Relaxed structures from a DFT study of the aqueous cleavage of the B-O bond of B(OH)2-OSi(OH)3 (a cluster model of borosilicate glass) by HF2⁻; 3 further explicit waters

They can include metastable forms and fragments. Learned potentials proposed many of the starting structures.

The reactants' complex (1 B, 2 F, 12 H, 9 O and 1 Si atoms, charge -1, singlet), relaxed in B3LYP-D4 in a continuum of water:
25
pbc="F F F"
O -0.657 -1.232 -2.617
Si -0.778 -0.312 -1.281
O -1.412 1.091 -1.803
O -1.693 -1.067 -0.158
O 0.685 0.008 -0.595
B 1.685 -0.637 0.081
O 1.858 -1.995 -0.1
O 2.523 0.034 0.92
F 1.746 2.538 1.415
F -0.444 2.295 2.076
O -2.086 2.875 0.079
O -1.114 -0.268 2.338
O 0.808 -3.47 -2.209
H -0.162 -2.089 -2.545
H -0.876 0.69 2.283
H -1.538 -0.8 0.79
H 1.299 -3.065 -1.46
H 2.273 0.979 1.053
H 2.584 -2.364 0.425
H -1.476 2.711 0.841
H -1.91 3.789 -0.194
H -1.85 -0.313 2.966
H 1.473 -3.608 -2.902
H -1.663 1.775 -1.124
H 0.726 2.435 1.725

The products' complex (1 B, 2 F, 12 H, 9 O and 1 Si atoms, charge -1, singlet), relaxed in B3LYP-D4 in a continuum of water:
25
pbc="F F F"
O -1.134 1.141 2.474
Si 0.143 0.695 1.555
O -0.125 -0.798 0.904
O 1.437 0.614 2.538
O 0.463 1.77 0.362
B 1.323 -1.613 -2.094
O 0.055 -1.506 -2.547
O 1.77 -1.525 -0.816
F -1.892 -0.824 -0.929
F 2.276 -1.848 -3.037
O -3.333 0.443 0.972
O 3.57 -0.235 1.044
O -1.237 1.614 -1.745
H -2.008 0.963 2.043
H -0.869 -0.865 0.231
H 2.275 0.329 2.093
H -0.659 -1.295 -1.888
H 1.062 -1.32 -0.147
H -1.582 0.714 -1.523
H -2.919 -0.041 0.217
H -3.77 1.208 0.568
H 4.147 -0.877 1.486
H 3.148 -0.735 0.316
H -0.143 1.783 -0.425
H -1.995 2.209 -1.65

An intermediate (1 B, 2 F, 12 H, 9 O and 1 Si atoms, charge -1, singlet), relaxed in B3LYP-D4 in a continuum of water:
25
pbc="F F F"
O 0.174 -1.497 1.759
Si 0.139 -1.86 0.164
O -1.385 -2.115 -0.372
O 0.988 -3.259 0.079
O 0.872 -0.677 -0.684
B 0.493 0.215 -1.762
O -0.09 -0.488 -2.859
O -0.519 1.268 -1.243
F 1.627 0.993 -2.131
F -2.549 0.208 -0.347
O 0.303 2.375 0.978
O 2.576 0.779 1.007
O -1.565 0.621 2.054
H -0.422 -0.755 2.025
H -1.949 -1.294 -0.414
H 1.245 -3.587 -0.794
H -0.321 0.109 -3.584
H -0.165 1.769 -0.433
H -1.413 0.844 -0.927
H -0.331 1.865 1.532
H 1.166 1.912 1.094
H 2.099 0.215 0.358
H 3.321 1.155 0.515
H -2.211 0.703 2.771
H -2.084 0.502 1.215

An intermediate (1 B, 2 F, 12 H, 9 O and 1 Si atoms, charge -1, singlet), relaxed in B3LYP-D4 in a continuum of water:
25
pbc="F F F"
O -1.926 0.976 1.862
Si -1.33 0.27 0.511
O -2.367 0.615 -0.734
O -1.266 -1.337 0.803
O 0.069 0.891 0.016
B 1.456 0.787 0.45
O 1.653 -0.044 1.646
O 2.227 0.303 -0.709
F 1.919 2.099 0.826
F -0.099 -2.858 -0.961
O -1.152 0.184 -3.198
O 0.919 -1.237 -2.328
O 0.075 0.772 3.703
H -1.302 0.966 2.632
H -3.275 0.279 -0.682
H -0.902 1.043 -3.573
H 1.448 -0.973 1.469
H 3.127 0.045 -0.467
H 0.174 -0.67 -2.693
H 0.429 -2.045 -1.673
H -1.644 0.398 -2.371
H -0.833 -1.933 0.134
H 1.461 -0.639 -1.706
H 0.404 1.624 4.028
H 0.735 0.484 3.018
